Relaxed structures from a DFT study of Ru on Ir's site in Ir (Fm-3m)

They can include metastable forms and reference structures, such as a clean host or a free molecule. Learned potentials proposed many of the starting structures, and made any amorphous part.

A periodic cell (Ir215Ru), relaxed in r2SCAN:
216
Lattice="0 11.5368 11.5368 11.5368 0 11.5368 11.5368 11.5368 0" pbc="T T T"
Ru 0 0 0
Ir 1.914 1.914 0
Ir 3.849 3.849 0
Ir 5.768 5.768 0
Ir 7.688 7.688 0
Ir 9.622 9.622 0
Ir 1.914 0 1.914
Ir 0 1.914 1.914
Ir 3.843 1.922 1.922
Ir 1.922 3.843 1.922
Ir 5.768 3.845 1.923
Ir 3.845 5.768 1.923
Ir 7.692 5.769 1.923
Ir 5.769 7.692 1.923
Ir 9.615 7.693 1.922
Ir 7.693 9.615 1.922
Ir 11.537 9.622 1.914
Ir 9.622 11.537 1.914
Ir 3.849 0 3.849
Ir 1.922 1.922 3.843
Ir 5.768 1.923 3.845
Ir 0 3.849 3.849
Ir 3.845 3.845 3.845
Ir 7.691 3.846 3.846
Ir 1.923 5.768 3.845
Ir 5.768 5.768 3.846
Ir 9.614 5.769 3.845
Ir 3.846 7.691 3.846
Ir 7.692 7.692 3.845
Ir 11.537 7.688 3.849
Ir 5.769 9.614 3.845
Ir 9.615 9.615 3.843
Ir 13.459 9.615 3.843
Ir 7.688 11.537 3.849
Ir 11.537 11.537 3.843
Ir 9.615 13.459 3.843
Ir 5.768 0 5.768
Ir 3.845 1.923 5.768
Ir 7.692 1.923 5.769
Ir 1.923 3.845 5.768
Ir 5.768 3.846 5.768
Ir 9.614 3.845 5.769
Ir 0 5.768 5.768
Ir 3.846 5.768 5.768
Ir 7.691 5.768 5.768
Ir 11.537 5.768 5.768
Ir 1.923 7.692 5.769
Ir 5.768 7.691 5.768
Ir 9.614 7.692 5.768
Ir 13.46 7.692 5.768
Ir 3.845 9.614 5.769
Ir 7.692 9.614 5.768
Ir 11.537 9.614 5.767
Ir 15.382 9.614 5.768
Ir 5.768 11.537 5.768
Ir 9.614 11.537 5.767
Ir 13.459 11.537 5.767
Ir 7.692 13.46 5.768
Ir 11.537 13.459 5.767
Ir 9.614 15.382 5.768
Ir 7.688 0 7.688
Ir 5.769 1.923 7.692
Ir 9.615 1.922 7.693
Ir 3.846 3.846 7.691
Ir 7.692 3.845 7.692
Ir 11.537 3.849 7.688
Ir 1.923 5.769 7.692
Ir 5.768 5.768 7.691
Ir 9.614 5.768 7.692
Ir 13.46 5.768 7.692
Ir 0 7.688 7.688
Ir 3.845 7.692 7.692
Ir 7.691 7.691 7.691
Ir 11.537 7.691 7.691
Ir 15.382 7.691 7.691
Ir 1.922 9.615 7.693
Ir 5.768 9.614 7.692
Ir 9.614 9.614 7.691
Ir 13.46 9.614 7.691
Ir 17.306 9.614 7.692
Ir 3.849 11.537 7.688
Ir 7.691 11.537 7.691
Ir 11.537 11.537 7.691
Ir 15.383 11.537 7.691
Ir 5.768 13.46 7.692
Ir 9.614 13.46 7.691
Ir 13.46 13.46 7.691
Ir 7.691 15.382 7.691
Ir 11.537 15.383 7.691
Ir 9.614 17.306 7.692
Ir 9.622 0 9.622
Ir 7.693 1.922 9.615
Ir 11.537 1.914 9.622
Ir 5.769 3.845 9.614
Ir 9.615 3.843 9.615
Ir 13.459 3.843 9.615
Ir 3.845 5.769 9.614
Ir 7.692 5.768 9.614
Ir 11.537 5.767 9.614
Ir 15.382 5.768 9.614
Ir 1.922 7.693 9.615
Ir 5.768 7.692 9.614
Ir 9.614 7.691 9.614
Ir 13.46 7.691 9.614
Ir 17.306 7.692 9.614
Ir 0 9.622 9.622
Ir 3.843 9.615 9.615
Ir 7.691 9.614 9.614
Ir 11.537 9.614 9.614
Ir 15.383 9.614 9.614
Ir 19.23 9.615 9.615
Ir 1.914 11.537 9.622
Ir 5.767 11.537 9.614
Ir 9.614 11.537 9.614
Ir 13.46 11.537 9.614
Ir 17.306 11.537 9.614
Ir 3.843 13.459 9.615
Ir 7.691 13.46 9.614
Ir 11.537 13.46 9.614
Ir 15.383 13.46 9.614
Ir 5.768 15.382 9.614
Ir 9.614 15.383 9.614
Ir 13.46 15.383 9.614
Ir 7.692 17.306 9.614
Ir 11.537 17.306 9.614
Ir 9.615 19.23 9.615
Ir 9.622 1.914 11.537
Ir 7.688 3.849 11.537
Ir 11.537 3.843 11.537
Ir 5.768 5.768 11.537
Ir 9.614 5.767 11.537
Ir 13.459 5.767 11.537
Ir 3.849 7.688 11.537
Ir 7.691 7.691 11.537
Ir 11.537 7.691 11.537
Ir 15.383 7.691 11.537
Ir 1.914 9.622 11.537
Ir 5.767 9.614 11.537
Ir 9.614 9.614 11.537
Ir 13.46 9.614 11.537
Ir 17.306 9.614 11.537
Ir 3.843 11.537 11.537
Ir 7.691 11.537 11.537
Ir 11.537 11.537 11.537
Ir 15.383 11.537 11.537
Ir 19.231 11.537 11.537
Ir 5.767 13.459 11.537
Ir 9.614 13.46 11.537
Ir 13.46 13.46 11.537
Ir 17.306 13.459 11.537
Ir 7.691 15.383 11.537
Ir 11.537 15.383 11.537
Ir 15.383 15.383 11.537
Ir 9.614 17.306 11.537
Ir 13.459 17.306 11.537
Ir 11.537 19.231 11.537
Ir 9.615 3.843 13.459
Ir 7.692 5.768 13.46
Ir 11.537 5.767 13.459
Ir 5.768 7.692 13.46
Ir 9.614 7.691 13.46
Ir 13.46 7.691 13.46
Ir 3.843 9.615 13.459
Ir 7.691 9.614 13.46
Ir 11.537 9.614 13.46
Ir 15.383 9.614 13.46
Ir 5.767 11.537 13.459
Ir 9.614 11.537 13.46
Ir 13.46 11.537 13.46
Ir 17.306 11.537 13.459
Ir 7.691 13.46 13.46
Ir 11.537 13.46 13.46
Ir 15.383 13.46 13.46
Ir 19.23 13.459 13.459
Ir 9.614 15.383 13.46
Ir 13.46 15.383 13.46
Ir 17.306 15.382 13.46
Ir 11.537 17.306 13.459
Ir 15.382 17.306 13.46
Ir 13.459 19.23 13.459
Ir 9.614 5.768 15.382
Ir 7.691 7.691 15.382
Ir 11.537 7.691 15.383
Ir 5.768 9.614 15.382
Ir 9.614 9.614 15.383
Ir 13.46 9.614 15.383
Ir 7.691 11.537 15.383
Ir 11.537 11.537 15.383
Ir 15.383 11.537 15.383
Ir 9.614 13.46 15.383
Ir 13.46 13.46 15.383
Ir 17.306 13.46 15.382
Ir 11.537 15.383 15.383
Ir 15.382 15.382 15.382
Ir 19.229 15.382 15.382
Ir 13.46 17.306 15.382
Ir 17.305 17.305 15.383
Ir 15.382 19.229 15.382
Ir 9.614 7.692 17.306
Ir 7.692 9.614 17.306
Ir 11.537 9.614 17.306
Ir 9.614 11.537 17.306
Ir 13.459 11.537 17.306
Ir 11.537 13.459 17.306
Ir 15.382 13.46 17.306
Ir 13.46 15.382 17.306
Ir 17.305 15.383 17.305
Ir 15.383 17.305 17.305
Ir 19.228 17.305 17.305
Ir 17.305 19.228 17.305
Ir 9.615 9.615 19.23
Ir 11.537 11.537 19.231
Ir 13.459 13.459 19.23
Ir 15.382 15.382 19.229
Ir 17.305 17.305 19.228
Ir 19.229 19.229 19.229
